Relaxed structures: Ag5InF8

One point defect at a time was put into Ag5InF8: F vacancy (1-fold site); O interstitial. The perfect cell has 28 atoms. Its lattice was held, and the atoms relaxed.

Ag5InF8 (I-4), relaxed in r2SCAN+D3(BJ)-ATM:
{"group": "I-4", "cell": {"a": 7.091, "c": 7.261}, "sites": [["Ag", "2a", 0, 0, 0], ["Ag", "8g", 0.0958, 0.7465, 0.3357], ["F", "8g", 0.0545, 0.6731, 0.0042], ["F", "8g", 0.0717, 0.7823, 0.6687], ["In", "2d", 0, 0.5, 0.75]]}

A neutral O interstitial in Ag5InF8 (I-4), 28-atom cell, spin-polarized, relaxed in r2SCAN:
29
Lattice="7.1225 0 0 0 7.1225 0 0 0 7.276" pbc="T T T"
Ag 0 7.111 0.108
F 2.315 0.399 0.171
F 4.807 6.701 0.171
Ag 1.921 2.829 0.924
Ag 5.201 4.271 0.924
F 4.128 1.892 1.638
F 2.995 5.208 1.638
Ag 6.596 1.881 2.117
Ag 0.526 5.219 2.117
In 3.561 7.111 2.259
F 1.483 0.304 2.56
F 5.64 6.796 2.56
F 1.236 3.088 3.247
F 5.887 4.012 3.247
Ag 3.561 3.55 3.813
F 3.589 1.24 4.079
F 3.533 5.86 4.079
F 6.297 1.717 4.523
F 0.825 5.383 4.523
Ag 1.431 0.401 4.933
Ag 5.692 6.699 4.933
In 0 3.55 5.12
F 1.628 2.466 5.765
F 5.495 4.634 5.765
Ag 4.233 1.638 6.33
Ag 2.889 5.462 6.33
O 3.561 3.55 6.922
F 6.398 2.403 7.042
F 0.725 4.697 7.042

A neutral O interstitial in Ag5InF8 (I-4), 28-atom cell, spin-polarized, relaxed in PBEsol:
29
Lattice="7.1009 0 0 0 7.1009 0 0 0 7.2593" pbc="T T T"
Ag 0 7.09 0.126
F 2.306 0.381 0.195
F 4.795 6.698 0.195
Ag 1.929 2.823 0.92
Ag 5.172 4.255 0.92
F 4.112 1.903 1.677
F 2.989 5.175 1.677
Ag 6.603 1.919 2.044
Ag 0.498 5.16 2.044
In 3.55 7.09 2.276
F 1.462 0.27 2.577
F 5.639 6.808 2.577
F 1.257 3.067 3.222
F 5.844 4.011 3.222
Ag 3.55 3.539 3.878
F 3.527 1.246 4.106
F 3.574 5.833 4.106
F 6.258 1.729 4.431
F 0.843 5.35 4.431
Ag 1.394 0.338 4.951
Ag 5.707 6.741 4.951
In 0 3.539 5.089
F 1.592 2.391 5.747
F 5.509 4.687 5.747
Ag 4.19 1.638 6.322
Ag 2.911 5.44 6.322
O 3.55 3.539 6.936
F 6.331 2.402 6.977
F 0.77 4.677 6.977

A neutral O interstitial in Ag5InF8 (I-4), 28-atom cell, spin-polarized, relaxed in r2SCAN+D3(BJ)-ATM:
29
Lattice="7.0911 0 0 0 7.0911 0 0 0 7.2609" pbc="T T T"
Ag 0 7.08 0.102
F 2.315 0.405 0.182
F 4.776 6.664 0.182
Ag 1.91 2.816 0.934
Ag 5.181 4.253 0.934
F 4.129 1.894 1.636
F 2.962 5.175 1.636
Ag 6.571 1.875 2.109
Ag 0.52 5.194 2.109
In 3.546 7.08 2.236
F 1.468 0.31 2.554
F 5.623 6.759 2.554
F 1.232 3.068 3.251
F 5.859 4.001 3.251
Ag 3.546 3.534 3.818
F 3.574 1.233 4.06
F 3.517 5.836 4.06
F 6.265 1.707 4.508
F 0.826 5.362 4.508
Ag 1.428 0.398 4.923
Ag 5.663 6.671 4.923
In 0 3.534 5.114
F 1.63 2.452 5.758
F 5.461 4.616 5.758
Ag 4.213 1.632 6.303
Ag 2.878 5.437 6.303
O 3.546 3.534 6.922
F 6.372 2.389 7.018
F 0.719 4.68 7.018
